Relaxed surfaces of HgDy4Se2 (R-3m)

Miller indices refer to the conventional cell with roughly a = 3.9 Å, c = 40.5 Å. A slab's termination, or an adsorbate's site, needn't be the most stable one. Unless it was free, the lattice is the bulk crystal's, which may come from another functional.

A (01-18) slab (16 Dy, 4 Hg and 8 Se atoms, net moment 1.5 μB), relaxed in r2SCAN+rVV10:
28
Lattice="3.88 0 0 0 16.637 0 0 0 24.1986" pbc="T T F"
Se 1.94 3.077 7.529
Hg 1.94 7.549 7.746
Se 1.94 11.99 7.703
Dy 0 5.187 7.775
Dy 0 1.036 7.975
Dy 0 9.983 8.052
Dy 0 14.02 8.304
Dy 1.94 3.463 10.492
Dy 1.94 15.928 10.53
Se 0 1.428 10.694
Hg 0 5.793 10.68
Dy 1.94 8.122 10.716
Dy 1.94 12.331 10.72
Se 0 10.203 10.8
Se 1.94 16.181 13.399
Dy 0 1.625 13.483
Hg 1.94 3.954 13.518
Se 1.94 8.319 13.504
Dy 0 14.053 13.479
Dy 0 6.284 13.706
Dy 0 10.456 13.668
Dy 1.94 12.364 15.894
Dy 1.94 16.401 16.147
Dy 1.94 8.711 16.224
Dy 1.94 4.56 16.424
Hg 0 2.198 16.452
Se 0 14.394 16.496
Se 0 6.67 16.669

A (0001) slab (4 Dy, 1 Hg and 2 Se atoms, net moment 2 μB), relaxed in r2SCAN+rVV10:
7
Lattice="3.88 0 0 -1.94 3.3602 0 0 0 26.5311" pbc="T T F"
Dy 0 0 7.738
Se 1.94 1.12 9.466
Dy 0 2.24 11.201
Hg 0 0 13.266
Dy 1.94 1.12 15.33
Se 0 2.24 17.065
Dy 0 0 18.793

A (0 1 -1 20) slab (24 Dy, 6 Hg and 12 Se atoms, net moment 7.7 μB), relaxed in r2SCAN+rVV10 with the first 24 atoms held:
42
Lattice="3.88 0 0 0 26.4257 0 0 0 30.1742" pbc="T T F"
Se 1.94 15.546 12.165
Hg 0 22.308 12.413
Se 1.94 2.644 12.662
Dy 1.94 10.794 13.017
Dy 0 17.424 13.055
Dy 0 4.547 13.592
Dy 1.94 24.343 13.554
Se 0 12.697 13.947
Hg 1.94 19.459 14.196
Se 0 26.221 14.444
Dy 0 7.946 14.8
Dy 1.94 14.576 14.837
Dy 0 21.495 15.337
Dy 1.94 1.699 15.374
Se 1.94 9.849 15.73
Hg 0 16.611 15.978
Se 1.94 23.373 16.227
Dy 1.94 5.097 16.582
Dy 0 11.727 16.62
Dy 1.94 18.646 17.119
Dy 0 25.276 17.157
Se 0 7 17.512
Hg 1.94 13.762 17.761
Se 0 20.524 18.009
Dy 0 19.299 7.913
Se 1.94 21.312 8.411
Dy 1.94 16.582 9.491
Dy 0 23.086 9.554
Se 0 18.416 10.479
Hg 1.94 25.157 10.618
Dy 1.94 20.327 11.222
Dy 0 13.68 11.308
Dy 0 0.74 11.882
Dy 1.94 8.904 18.292
Dy 1.94 22.39 18.867
Dy 0 15.743 18.953
Hg 0 10.913 19.556
Se 1.94 17.654 19.695
Dy 1.94 12.984 20.62
Dy 0 19.488 20.683
Se 0 14.758 21.764
Dy 1.94 16.771 22.261

A (0 1 -1 14) slab (20 Dy, 5 Hg and 10 Se atoms, net moment 2.8 μB), relaxed in r2SCAN+rVV10:
35
Lattice="3.88 0 0 0 21.0331 0 0 0 28.1623" pbc="T T F"
Dy 0 3.25 8.046
Se 1.94 5.313 8.065
Dy 0 7.291 8.697
Hg 1.94 9.432 9.631
Dy 1.94 0.953 9.991
Dy 0 11.691 10.455
Se 1.94 13.739 10.644
Se 0 2.93 10.757
Dy 1.94 4.999 11.07
Hg 0 7.273 11.628
Dy 0 15.541 11.735
Dy 0 19.259 12.235
Dy 1.94 9.318 12.659
Se 1.94 0.261 12.752
Se 0 11.269 13.179
Dy 0 2.258 13.473
Dy 1.94 13.3 13.705
Hg 1.94 4.489 14.081
Dy 1.94 16.711 14.457
Dy 0 6.719 14.69
Se 0 18.742 14.983
Se 1.94 8.717 15.41
Dy 1.94 20.692 15.504
Dy 0 10.752 15.927
Dy 0 14.47 16.427
Hg 0 1.705 16.534
Dy 1.94 3.979 17.092
Se 0 6.048 17.405
Se 1.94 16.272 17.518
Dy 0 18.32 17.708
Dy 1.94 8.024 18.171
Hg 1.94 20.579 18.531
Dy 0 1.687 19.465
Se 1.94 3.665 20.098
Dy 0 5.728 20.117

A (1 0 -1 10) slab (32 Dy, 8 Hg and 16 Se atoms, net moment 5.1 μB), relaxed in r2SCAN+rVV10:
56
Lattice="3.88 0 0 0 35.8861 0 0 0 25.8404" pbc="T T F"
Hg 0 0.222 7.7
Dy 0 3.245 8.168
Dy 0 21.005 8.312
Se 0 6.002 8.579
Dy 1.94 11.573 8.813
Se 0 23.685 8.915
Dy 1.94 29.336 8.871
Se 1.94 14.343 8.985
Se 1.94 32.105 9.02
Dy 0 8.664 9.627
Dy 1.94 34.83 9.625
Dy 0 26.423 9.713
Dy 1.94 16.966 9.845
Hg 1.94 2.176 10.138
Hg 1.94 19.928 10.123
Dy 1.94 5.201 10.567
Dy 1.94 22.915 10.949
Dy 0 13.554 11.038
Dy 0 31.453 11.064
Se 1.94 7.847 11.548
Se 0 34.286 11.597
Se 0 16.387 11.726
Se 1.94 25.69 11.661
Dy 1.94 10.661 12.128
Dy 0 1.153 12.22
Dy 1.94 28.516 12.198
Dy 0 19.227 12.38
Hg 0 4.14 12.637
Hg 0 22.193 13.204
Dy 0 7.106 13.461
Dy 0 25.18 13.621
Dy 1.94 33.703 13.643
Dy 1.94 15.672 13.713
Se 0 9.947 14.114
Se 1.94 0.643 14.18
Se 0 27.934 14.243
Se 1.94 18.486 14.292
Dy 0 12.779 14.802
Dy 0 30.767 14.776
Dy 1.94 3.418 14.892
Dy 1.94 21.132 15.273
Hg 1.94 6.405 15.717
Hg 1.94 24.157 15.703
Dy 1.94 9.367 15.996
Dy 0 35.796 16.128
Dy 0 17.67 16.213
Dy 1.94 27.389 16.216
Se 1.94 30.114 16.821
Se 0 2.648 16.925
Se 1.94 11.99 16.856
Dy 1.94 14.76 17.028
Dy 1.94 32.883 16.97
Se 0 20.331 17.262
Dy 0 5.328 17.529
Dy 0 23.088 17.673
Hg 0 26.111 18.14

A (0 1 -1 17) slab (24 Dy, 6 Hg and 12 Se atoms, net moment 3.2 μB), relaxed in r2SCAN+rVV10 with the first 24 atoms held:
42
Lattice="3.88 0 0 1.94 23.6445 0 0 0 30.3286" pbc="T T F"
Se 3.88 8.049 11.914
Hg 1.94 1.287 12.176
Se 1.94 18.17 12.438
Dy 1.94 10.016 12.698
Dy 3.88 3.403 13.16
Dy 3.88 20.11 13.184
Dy 1.94 13.496 13.646
Se 1.94 5.343 13.906
Hg 1.94 22.226 14.168
Se 3.88 15.464 14.43
Dy 3.88 7.311 14.69
Dy 1.94 0.697 15.153
Dy 1.94 17.404 15.176
Dy 3.88 10.79 15.638
Se 3.88 2.637 15.898
Hg 3.88 19.52 16.16
Se 1.94 12.758 16.422
Dy 1.94 4.605 16.682
Dy 1.94 21.635 17.145
Dy 3.88 14.698 17.168
Dy 1.94 8.084 17.631
Se 3.88 23.575 17.891
Hg 1.94 16.814 18.152
Se 3.88 10.052 18.414
Dy 3.88 21.608 7.918
Se 0 0.004 8.257
Dy 1.94 1.854 9.266
Dy 1.94 19.014 9.705
Hg 3.88 3.991 10.179
Se 3.88 20.91 10.543
Dy 1.94 22.871 11.133
Dy 1.94 6.095 11.288
Dy 3.88 16.236 11.697
Dy 3.88 1.865 18.632
Dy 1.94 12.006 19.04
Dy 3.88 18.874 19.196
Se 1.94 20.835 19.786
Hg 3.88 14.11 20.15
Dy 3.88 22.731 20.624
Dy 1.94 16.247 21.063
Se 3.88 18.097 22.071
Dy 1.94 20.137 22.41

A (0 1 -1 11) slab (20 Dy, 5 Hg and 10 Se atoms, net moment 0.9 μB), relaxed in r2SCAN+rVV10:
35
Lattice="3.88 0 0 1.94 18.6628 0 0 0 27.7758" pbc="T T F"
Se 3.88 10.774 7.838
Dy 1.94 8.711 7.978
Dy 1.94 12.831 8.301
Hg 3.88 15.124 8.799
Se 1.94 0.848 9.342
Dy 1.94 17.473 9.423
Dy 3.88 2.778 10.218
Dy 3.88 6.548 10.306
Se 1.94 8.651 10.704
Dy 3.88 10.747 10.832
Hg 1.94 13.062 11.226
Dy 3.88 15.297 11.827
Se 1.94 17.326 12.183
Dy 1.94 0.767 12.386
Dy 1.94 4.3 12.74
Se 3.88 6.387 13.148
Dy 1.94 8.429 13.498
Hg 3.88 10.706 13.888
Dy 1.94 12.982 14.278
Se 3.88 15.025 14.628
Dy 1.94 17.111 15.035
Dy 3.88 1.982 15.39
Se 1.94 4.086 15.593
Dy 3.88 6.114 15.949
Hg 1.94 8.349 16.55
Dy 3.88 10.664 16.944
Se 1.94 12.76 17.072
Dy 3.88 14.863 17.47
Dy 3.88 18.634 17.558
Se 3.88 1.9 18.434
Dy 1.94 3.938 18.353
Hg 3.88 6.287 18.977
Dy 1.94 8.58 19.475
Dy 1.94 12.7 19.798
Se 3.88 10.638 19.937

A (1 0 -1 10) slab (16 Dy, 4 Hg and 8 Se atoms, net moment 1.7 μB), relaxed in r2SCAN+rVV10 with the first 12 atoms held:
28
Lattice="3.88 0 0 0 17.9431 0 0 0 25.3681" pbc="T T F"
Dy 1.94 5.095 10.767
Dy 0 13.572 11.163
Se 1.94 7.861 11.425
Se 0 16.375 11.791
Dy 1.94 10.664 12.052
Dy 0 1.198 12.448
Hg 0 4.195 12.92
Dy 0 7.193 13.393
Dy 1.94 15.669 13.788
Se 0 9.959 14.05
Se 1.94 0.529 14.416
Dy 0 12.762 14.678
Hg 0 0.065 7.76
Dy 0 3.059 8.328
Se 0 5.803 8.72
Dy 1.94 11.534 8.777
Se 1.94 14.27 9.116
Dy 0 8.569 9.49
Dy 1.94 16.957 9.824
Hg 1.94 2.111 10.337
Dy 1.94 3.299 15.107
Hg 1.94 6.355 15.629
Dy 1.94 9.357 15.928
Dy 0 17.768 16.365
Se 1.94 12.007 16.752
Dy 1.94 14.775 17.048
Se 0 2.609 17.148
Dy 0 5.357 17.539

A (1 0 -1 13) slab (20 Dy, 5 Hg and 10 Se atoms, net moment 1.6 μB), relaxed in r2SCAN+rVV10:
35
Lattice="3.88 0 0 -1.94 20.2118 0 0 0 25.9214" pbc="T T F"
Se 1.94 7.913 7.805
Dy 1.94 5.126 7.987
Hg 1.94 13.772 8.172
Dy 1.94 10.607 8.345
Dy 1.94 16.888 8.462
Se 1.94 19.693 8.562
Dy 0 2.287 9.087
Dy 0 7.448 9.928
Se 0 10.295 10.289
Dy 0 13.162 10.397
Hg 0 16.246 10.563
Dy 0 19.26 10.658
Se 1.94 1.846 11.127
Dy 1.94 4.709 11.398
Dy 1.94 9.915 12.327
Se 1.94 12.8 12.447
Dy 1.94 15.612 12.781
Hg 1.94 18.637 12.961
Dy 0 1.451 13.14
Se 0 4.262 13.474
Dy 0 7.147 13.595
Dy 0 12.354 14.523
Se 0 15.217 14.795
Dy 0 18.014 15.263
Hg 1.94 0.816 15.358
Dy 1.94 3.9 15.524
Se 1.94 6.767 15.632
Dy 1.94 9.615 15.994
Dy 1.94 14.775 16.834
Se 1.94 17.581 17.359
Dy 0 0.174 17.459
Dy 0 6.455 17.577
Hg 0 3.29 17.75
Dy 0 11.936 17.934
Se 0 9.149 18.117

A (1 1 -2 18) slab (28 Dy, 7 Hg and 14 Se atoms, net moment 1.3 μB), relaxed in r2SCAN+rVV10 with the first 18 atoms held:
49
Lattice="6.7204 0 0 2.2401 18.2206 0 0 0 25.6028" pbc="T T F"
Dy 6.72 4.305 11.245
Se 6.72 10.342 11.214
Se 5.6 1.682 11.589
Dy 5.6 7.719 11.558
Dy 6.72 17.317 11.963
Hg 5.6 14.503 12.148
Dy 4.48 11.688 12.332
Dy 3.36 3.066 12.737
Se 3.36 9.102 12.707
Se 2.24 0.443 13.081
Dy 2.24 6.48 13.05
Dy 3.36 16.077 13.455
Hg 2.24 13.263 13.64
Dy 7.84 10.449 13.825
Dy 6.72 1.826 14.23
Se 6.72 7.863 14.199
Dy 5.6 5.24 14.543
Se 7.84 17.424 14.574
Hg 2.504 18.076 7.8
Se 6.7 12.84 8.08
Dy 7.602 15.559 8.196
Se 5.527 4.076 8.438
Dy 6.673 6.604 8.587
Dy 5.696 10.247 8.72
Dy 4.49 1.524 9.033
Hg 5.195 17.003 8.97
Dy 4.5 14.083 9.406
Se 3.349 11.461 9.578
Dy 3.461 5.453 9.886
Se 2.236 2.921 9.986
Dy 2.251 8.855 10.12
Dy 1.139 0.439 10.581
Hg 2.372 15.742 10.672
Dy 7.872 12.921 10.782
Dy 6.697 14.853 15.011
Hg 5.527 12.047 15.123
Dy 4.47 9.195 15.258
Dy 3.343 0.695 15.667
Se 3.415 6.649 15.808
Dy 2.155 4.099 15.884
Se 4.485 16.3 16.207
Dy 3.336 13.668 16.391
Hg 2.327 10.817 16.628
Dy 1.175 7.955 16.67
Dy 8.873 17.549 17.061
Dy 5.664 2.945 17.194
Se 6.814 5.476 17.354
Dy 6.809 12.34 17.697
Se 7.863 14.953 17.724

A (1 0 -1 16) slab (20 Dy, 5 Hg and 10 Se atoms, net moment 3.2 μB), relaxed in r2SCAN+rVV10:
35
Lattice="3.88 0 0 0 22.7522 0 0 0 24.1548" pbc="T T F"
Se 0 12.851 7.613
Hg 0 6.859 7.749
Dy 0 10.019 7.709
Se 0 0.895 8.027
Dy 0 15.622 8.016
Dy 0 3.664 8.207
Dy 0 20.872 8.456
Dy 1.94 12.543 9.738
Hg 1.94 9.517 9.836
Dy 1.94 6.416 10.011
Se 1.94 15.394 9.991
Dy 1.94 18.297 9.981
Dy 1.94 0.687 10.165
Se 1.94 3.552 10.175
Dy 0 20.876 11.907
Dy 0 15.188 12.02
Se 0 6.317 12.069
Dy 0 9.142 12.135
Hg 0 12.165 12.077
Se 0 18.014 12.086
Dy 0 3.455 12.247
Dy 1.94 0.892 13.99
Se 1.94 20.778 13.98
Dy 1.94 17.915 14.144
Dy 1.94 6.034 14.174
Se 1.94 8.937 14.164
Hg 1.94 14.813 14.319
Dy 1.94 11.788 14.416
Dy 0 3.459 15.698
Dy 0 20.667 15.947
Se 0 0.684 16.128
Dy 0 8.709 16.139
Dy 0 14.312 16.446
Hg 0 17.472 16.406
Se 0 11.479 16.542
